Relaxed structures from a DFT study of InMe3 adsorbed on Ge(100)-(2×1), with one OH and one H on each dimer, and every OH on the same side of the row

They can include metastable forms and reference structures, such as a clean host or a free molecule. Learned potentials proposed many of the starting structures, and made any amorphous part.

A slab (C3Ge56H33InO4), relaxed in r2SCAN+rVV10 with the first 32 atoms held:
97
Lattice="11.3135 0 0 0 11.3135 0 0 0 32" pbc="T T F"
H 3.679 0.85 5.012
H 9.329 0.845 5
H 4.81 1.982 5.005
H 10.466 1.981 5.005
H 0.845 3.673 5
H 6.507 3.678 5.011
H 1.98 4.81 5.005
H 7.639 4.811 5.005
H 3.673 6.502 5
H 9.335 6.507 5.012
H 4.809 7.638 5.005
H 10.467 7.639 5.005
H 0.85 9.335 5.012
H 6.502 9.33 5
H 1.982 10.467 5.005
H 7.637 10.466 5.005
Ge 2.828 0 5.94
Ge 8.485 0 5.94
Ge 0 2.828 5.94
Ge 5.657 2.828 5.94
Ge 2.828 5.657 5.94
Ge 8.485 5.657 5.94
Ge 0 8.485 5.94
Ge 5.657 8.485 5.94
Ge 1.414 1.414 7.354
Ge 7.071 1.414 7.354
Ge 4.243 4.243 7.354
Ge 9.899 4.243 7.354
Ge 1.414 7.071 7.354
Ge 7.071 7.071 7.354
Ge 4.243 9.899 7.354
Ge 9.899 9.899 7.354
Ge 11.295 0.023 8.761
Ge 2.805 2.847 8.76
Ge 8.515 2.816 8.759
Ge 0.007 5.633 8.761
Ge 5.639 5.682 8.761
Ge 2.856 8.476 8.761
Ge 8.46 8.503 8.763
Ge 5.671 11.28 8.758
Ge 4.228 1.393 10.084
Ge 7.094 4.265 10.09
Ge 9.882 7.061 10.1
Ge 1.431 9.919 10.095
Ge 9.904 1.419 10.249
Ge 1.399 4.235 10.244
Ge 4.257 7.088 10.25
Ge 7.056 9.884 10.255
Ge 5.701 2.785 11.39
Ge 0.033 8.46 11.416
Ge 2.819 0.018 11.512
Ge 8.461 5.684 11.521
Ge 11.308 2.829 11.728
Ge 2.821 5.67 11.659
Ge 8.481 11.306 11.677
Ge 5.653 8.487 11.757
Ge 4.329 4.147 12.849
Ge 9.992 9.814 12.911
Ge 7.007 1.471 12.994
Ge 9.822 4.318 13.029
Ge 1.357 7.14 12.997
Ge 1.462 1.362 13.092
Ge 7.129 7.026 13.139
Ge 4.157 9.977 13.057
Ge 3.433 2.347 14.208
Ge 6.149 5.027 14.2
Ge 5.155 0.526 14.282
Ge 7.974 3.312 14.275
Ge 10.836 6.158 14.274
Ge 9.12 7.988 14.262
Ge 2.289 8.995 14.29
Ge 0.488 10.745 14.259
H 5.241 8.203 15.366
H 5.523 0.242 15.743
H 8.294 2.947 15.73
H 11.226 5.816 15.718
H 2.608 8.599 15.737
O 3.3 3.192 15.817
O 5.432 5.247 15.871
O 9.031 8.752 15.892
O 11.238 11.145 15.911
H 4.7 4.62 16.023
H 6.533 9.152 16.123
H 10.559 10.507 16.176
C 5.655 8.537 16.322
H 8.558 5.867 16.43
H 2.959 2.635 16.524
H 8.695 8.13 16.552
H 4.899 9.149 16.816
C 8.195 6.014 17.453
In 6.118 6.745 17.491
H 8.211 5.035 17.938
H 8.921 6.639 17.982
H 3.749 6.07 18.697
C 4.783 6.037 19.045
H 5.027 5.01 19.322
H 4.855 6.655 19.941

A slab (C3Ge56H33InO4), relaxed in r2SCAN+rVV10 with the first 32 atoms held:
97
Lattice="11.3135 0 0 0 11.3135 0 0 0 32" pbc="T T F"
H 3.679 0.85 5.012
H 9.329 0.845 5
H 4.81 1.982 5.005
H 10.466 1.981 5.005
H 0.845 3.673 5
H 6.507 3.678 5.011
H 1.98 4.81 5.005
H 7.639 4.811 5.005
H 3.673 6.502 5
H 9.335 6.507 5.012
H 4.809 7.638 5.005
H 10.467 7.639 5.005
H 0.85 9.335 5.012
H 6.502 9.33 5
H 1.982 10.467 5.005
H 7.637 10.466 5.005
Ge 2.828 0 5.94
Ge 8.485 0 5.94
Ge 0 2.828 5.94
Ge 5.657 2.828 5.94
Ge 2.828 5.657 5.94
Ge 8.485 5.657 5.94
Ge 0 8.485 5.94
Ge 5.657 8.485 5.94
Ge 1.414 1.414 7.354
Ge 7.071 1.414 7.354
Ge 4.243 4.243 7.354
Ge 9.899 4.243 7.354
Ge 1.414 7.071 7.354
Ge 7.071 7.071 7.354
Ge 4.243 9.899 7.354
Ge 9.899 9.899 7.354
Ge 11.295 0.023 8.761
Ge 2.805 2.847 8.76
Ge 8.515 2.816 8.759
Ge 0.007 5.633 8.761
Ge 5.639 5.682 8.761
Ge 2.856 8.476 8.761
Ge 8.46 8.503 8.763
Ge 5.671 11.28 8.758
Ge 4.227 1.393 10.084
Ge 7.094 4.265 10.09
Ge 9.882 7.061 10.1
Ge 1.431 9.919 10.095
Ge 9.904 1.419 10.249
Ge 1.399 4.235 10.244
Ge 4.257 7.088 10.249
Ge 7.056 9.884 10.255
Ge 5.701 2.785 11.39
Ge 0.033 8.46 11.416
Ge 2.819 0.018 11.513
Ge 8.461 5.684 11.522
Ge 11.307 2.829 11.729
Ge 2.821 5.67 11.659
Ge 8.481 11.307 11.676
Ge 5.653 8.487 11.757
Ge 4.328 4.147 12.849
Ge 9.992 9.814 12.909
Ge 7.007 1.471 12.995
Ge 9.822 4.319 13.03
Ge 1.357 7.14 12.997
Ge 1.462 1.362 13.093
Ge 7.129 7.026 13.139
Ge 4.157 9.977 13.057
Ge 3.433 2.346 14.208
Ge 6.148 5.028 14.201
Ge 5.155 0.526 14.282
Ge 7.974 3.312 14.276
Ge 10.836 6.159 14.274
Ge 9.12 7.989 14.262
Ge 2.289 8.994 14.29
Ge 0.488 10.744 14.259
H 5.25 8.207 15.382
H 5.523 0.24 15.743
H 8.293 2.945 15.731
H 11.227 5.817 15.718
H 2.609 8.598 15.737
O 3.301 3.192 15.817
O 5.429 5.249 15.872
O 9.03 8.755 15.891
O 11.237 11.143 15.91
H 4.698 4.619 16.023
H 6.529 9.159 16.157
H 10.556 10.505 16.173
C 5.656 8.534 16.345
H 8.56 5.863 16.398
H 2.959 2.635 16.524
H 8.695 8.132 16.552
H 4.892 9.133 16.842
C 8.208 6.001 17.426
In 6.132 6.734 17.496
H 8.226 5.017 17.901
H 8.942 6.618 17.953
H 3.788 6.185 18.828
C 4.836 6.009 19.074
H 4.986 4.938 19.223
H 5.048 6.512 20.019

A slab (C3Ge56H33InO4), relaxed in r2SCAN+rVV10 with the first 32 atoms held:
97
Lattice="11.3135 0 0 0 11.3135 0 0 0 32" pbc="T T F"
H 3.679 0.85 5.012
H 9.329 0.845 5
H 4.81 1.982 5.005
H 10.466 1.981 5.005
H 0.845 3.673 5
H 6.507 3.678 5.011
H 1.98 4.81 5.005
H 7.639 4.811 5.005
H 3.673 6.502 5
H 9.335 6.507 5.012
H 4.809 7.638 5.005
H 10.467 7.639 5.005
H 0.85 9.335 5.012
H 6.502 9.33 5
H 1.982 10.467 5.005
H 7.637 10.466 5.005
Ge 2.828 0 5.94
Ge 8.485 0 5.94
Ge 0 2.828 5.94
Ge 5.657 2.828 5.94
Ge 2.828 5.657 5.94
Ge 8.485 5.657 5.94
Ge 0 8.485 5.94
Ge 5.657 8.485 5.94
Ge 1.414 1.414 7.354
Ge 7.071 1.414 7.354
Ge 4.243 4.243 7.354
Ge 9.899 4.243 7.354
Ge 1.414 7.071 7.354
Ge 7.071 7.071 7.354
Ge 4.243 9.899 7.354
Ge 9.899 9.899 7.354
Ge 11.289 0.019 8.759
Ge 8.496 2.802 8.761
Ge 2.811 2.852 8.76
Ge 0.028 5.644 8.761
Ge 5.634 5.674 8.761
Ge 2.84 8.458 8.761
Ge 8.466 8.51 8.759
Ge 5.684 11.301 8.761
Ge 4.259 1.43 10.094
Ge 7.058 4.231 10.096
Ge 9.914 7.09 10.09
Ge 1.397 9.886 10.091
Ge 9.892 1.407 10.249
Ge 1.425 4.251 10.249
Ge 4.231 7.057 10.248
Ge 7.079 9.908 10.25
Ge 8.516 5.636 11.414
Ge 2.853 11.288 11.411
Ge 5.64 2.848 11.511
Ge 11.297 8.503 11.507
Ge 0.002 2.829 11.675
Ge 2.827 5.655 11.739
Ge 5.656 8.479 11.67
Ge 8.49 11.31 11.734
Ge 1.494 1.316 12.913
Ge 7.163 6.989 12.913
Ge 7.011 1.498 13.032
Ge 9.848 4.319 12.986
Ge 1.334 7.15 13.033
Ge 4.168 9.945 12.98
Ge 4.3 4.186 13.109
Ge 9.952 9.836 13.102
Ge 5.117 0.507 14.219
Ge 6.263 5.166 14.247
Ge 3.301 2.254 14.262
Ge 8.006 3.362 14.263
Ge 10.791 6.165 14.284
Ge 8.973 7.907 14.27
Ge 2.327 9.003 14.283
Ge 0.586 10.807 14.259
H 5.438 0.039 15.674
H 8.644 0.406 15.663
H 8.413 3.039 15.705
H 11.146 5.768 15.724
H 2.721 8.66 15.726
O 0.42 0.154 15.923
O 2.743 2.576 15.933
O 6.086 5.898 15.887
O 8.37 8.268 15.92
H 7.676 7.631 16.148
H 10.819 0.108 16.245
H 2.024 1.966 16.154
H 5.661 3.03 16.314
H 5.864 5.224 16.545
C 8.618 0.3 16.752
H 8.894 10.595 17.023
H 9.301 1.03 17.195
C 5.924 2.819 17.355
In 6.597 0.739 17.472
H 6.734 3.486 17.659
H 5.039 2.99 17.967
H 5.658 9.567 18.142
H 4.408 10.772 18.525
C 5.475 10.556 18.563
H 5.791 10.548 19.608

A slab (C3Ge56H33InO4), relaxed in r2SCAN+rVV10 with the first 32 atoms held:
97
Lattice="11.3135 0 0 0 11.3135 0 0 0 32" pbc="T T F"
H 3.679 0.85 5.012
H 9.329 0.845 5
H 4.81 1.982 5.005
H 10.466 1.981 5.005
H 0.845 3.673 5
H 6.507 3.678 5.011
H 1.98 4.81 5.005
H 7.639 4.811 5.005
H 3.673 6.502 5
H 9.335 6.507 5.012
H 4.809 7.638 5.005
H 10.467 7.639 5.005
H 0.85 9.335 5.012
H 6.502 9.33 5
H 1.982 10.467 5.005
H 7.637 10.466 5.005
Ge 2.828 0 5.94
Ge 8.485 0 5.94
Ge 0 2.828 5.94
Ge 5.657 2.828 5.94
Ge 2.828 5.657 5.94
Ge 8.485 5.657 5.94
Ge 0 8.485 5.94
Ge 5.657 8.485 5.94
Ge 1.414 1.414 7.354
Ge 7.071 1.414 7.354
Ge 4.243 4.243 7.354
Ge 9.899 4.243 7.354
Ge 1.414 7.071 7.354
Ge 7.071 7.071 7.354
Ge 4.243 9.899 7.354
Ge 9.899 9.899 7.354
Ge 11.29 0.024 8.761
Ge 2.809 2.846 8.763
Ge 8.499 2.821 8.757
Ge 0.029 5.622 8.759
Ge 5.634 5.681 8.764
Ge 2.853 8.467 8.753
Ge 8.462 8.507 8.76
Ge 5.668 11.295 8.764
Ge 4.237 1.417 10.107
Ge 7.067 4.249 10.102
Ge 9.905 7.062 10.072
Ge 1.429 9.908 10.081
Ge 9.883 1.421 10.239
Ge 7.058 9.894 10.249
Ge 1.423 4.234 10.263
Ge 4.236 7.076 10.25
Ge 0.037 8.453 11.415
Ge 5.674 2.812 11.47
Ge 8.488 5.675 11.463
Ge 2.836 11.3 11.482
Ge 8.46 0.017 11.687
Ge 11.306 2.81 11.707
Ge 2.849 5.648 11.715
Ge 5.642 8.489 11.719
Ge 9.981 9.819 12.888
Ge 1.46 1.297 13.035
Ge 6.971 1.462 13.043
Ge 4.369 4.19 13.003
Ge 9.812 4.315 13.008
Ge 7.125 6.995 13.024
Ge 1.356 7.131 13.008
Ge 4.185 9.992 13.047
H 0.966 3.834 14.241
Ge 9.037 8.005 14.187
Ge 0.492 10.705 14.238
Ge 5.055 0.593 14.306
Ge 3.195 2.49 14.307
Ge 7.958 3.339 14.262
Ge 6.215 5.122 14.305
Ge 10.775 6.206 14.25
Ge 2.317 8.989 14.266
O 1.769 3.994 14.751
H 5.52 0.132 15.713
H 8.343 2.986 15.712
H 11.086 5.888 15.736
H 2.652 8.627 15.725
O 8.83 8.748 15.834
O 11.235 11.057 15.907
H 10.49 10.473 16.112
O 3.219 2.606 16.194
C 5.807 5.598 16.169
H 5.201 6.503 16.205
H 8.474 8.129 16.479
H 3.715 1.891 16.605
H 5.262 4.782 16.642
H 11.087 1.906 16.718
H 6.742 5.765 16.705
H 2.879 6.29 16.692
In 1.522 3.979 16.884
C 11.188 2.727 17.426
H 10.275 3.323 17.435
C 2.537 5.738 17.567
H 1.857 6.37 18.138
H 3.396 5.492 18.191
H 0.026 2.311 18.423

The free adsorbate (C3H9In), relaxed in r2SCAN+rVV10:
13
C3H9In
In -0.002 -0.012 -0.003
C -0.561 1.646 -1.286
H -1.082 1.258 -2.164
H 0.313 2.199 -1.63
H -1.238 2.329 -0.773
C -1.438 -0.813 1.412
H -2.462 -0.646 1.077
H -1.313 -0.308 2.373
H -1.282 -1.879 1.573
C 1.996 -0.844 -0.13
H 2.049 -1.839 0.312
H 2.328 -0.895 -1.167
H 2.692 -0.195 0.407

A slab (Ge56H24O4), relaxed in r2SCAN+rVV10 with the first 32 atoms held:
84
Lattice="11.3135 0 0 0 11.3135 0 0 0 28" pbc="T T F"
H 3.679 0.85 5.012
H 9.329 0.845 5
H 4.81 1.982 5.005
H 10.466 1.981 5.005
H 0.845 3.673 5
H 6.507 3.678 5.011
H 1.98 4.81 5.005
H 7.639 4.811 5.005
H 3.673 6.502 5
H 9.335 6.507 5.012
H 4.809 7.638 5.005
H 10.467 7.639 5.005
H 0.85 9.335 5.012
H 6.502 9.33 5
H 1.982 10.467 5.005
H 7.637 10.466 5.005
Ge 2.828 0 5.94
Ge 8.485 0 5.94
Ge 0 2.828 5.94
Ge 5.657 2.828 5.94
Ge 2.828 5.657 5.94
Ge 8.485 5.657 5.94
Ge 0 8.485 5.94
Ge 5.657 8.485 5.94
Ge 1.414 1.414 7.354
Ge 7.071 1.414 7.354
Ge 4.243 4.243 7.354
Ge 9.899 4.243 7.354
Ge 1.414 7.071 7.354
Ge 7.071 7.071 7.354
Ge 4.243 9.899 7.354
Ge 9.899 9.899 7.354
Ge 0.001 0.013 8.763
Ge 8.505 2.81 8.758
Ge 2.802 2.857 8.758
Ge 0.007 5.63 8.765
Ge 5.644 5.659 8.763
Ge 2.85 8.479 8.755
Ge 8.449 8.515 8.759
Ge 5.672 11.297 8.766
Ge 4.214 1.413 10.1
Ge 7.051 4.205 10.127
Ge 9.884 7.082 10.091
Ge 1.46 9.927 10.124
Ge 9.906 1.412 10.216
Ge 1.409 4.24 10.249
Ge 4.253 7.077 10.207
Ge 7.067 9.905 10.254
Ge 0.038 8.47 11.426
Ge 5.681 2.731 11.518
Ge 8.483 5.621 11.489
Ge 2.882 0.012 11.553
Ge 8.485 0.036 11.671
Ge 11.308 2.808 11.687
Ge 2.826 5.7 11.654
Ge 5.589 8.519 11.684
Ge 4.271 4.191 12.948
Ge 9.998 9.85 12.896
Ge 1.44 1.328 13.039
Ge 9.866 4.299 13.025
Ge 7.143 7.129 13.022
Ge 1.37 7.16 13.007
Ge 6.937 1.315 13.097
Ge 4.276 10.044 13.107
Ge 6.322 5.042 13.888
Ge 8.027 3.223 14.219
Ge 9.144 7.988 14.196
Ge 10.846 6.157 14.262
Ge 2.359 9.013 14.257
Ge 0.51 10.728 14.265
Ge 2.763 2.883 14.391
Ge 5.532 0.104 14.75
O 1.596 4.135 14.936
H 6.626 10.309 14.966
H 8.246 3.088 15.735
H 2.649 8.61 15.713
H 11.084 5.915 15.759
O 8.914 8.685 15.849
H 4.053 1.666 15.869
H 1.591 4.142 15.901
O 11.231 11.135 15.904
O 3.407 2.394 15.961
H 10.516 10.528 16.143
H 8.72 8.015 16.513
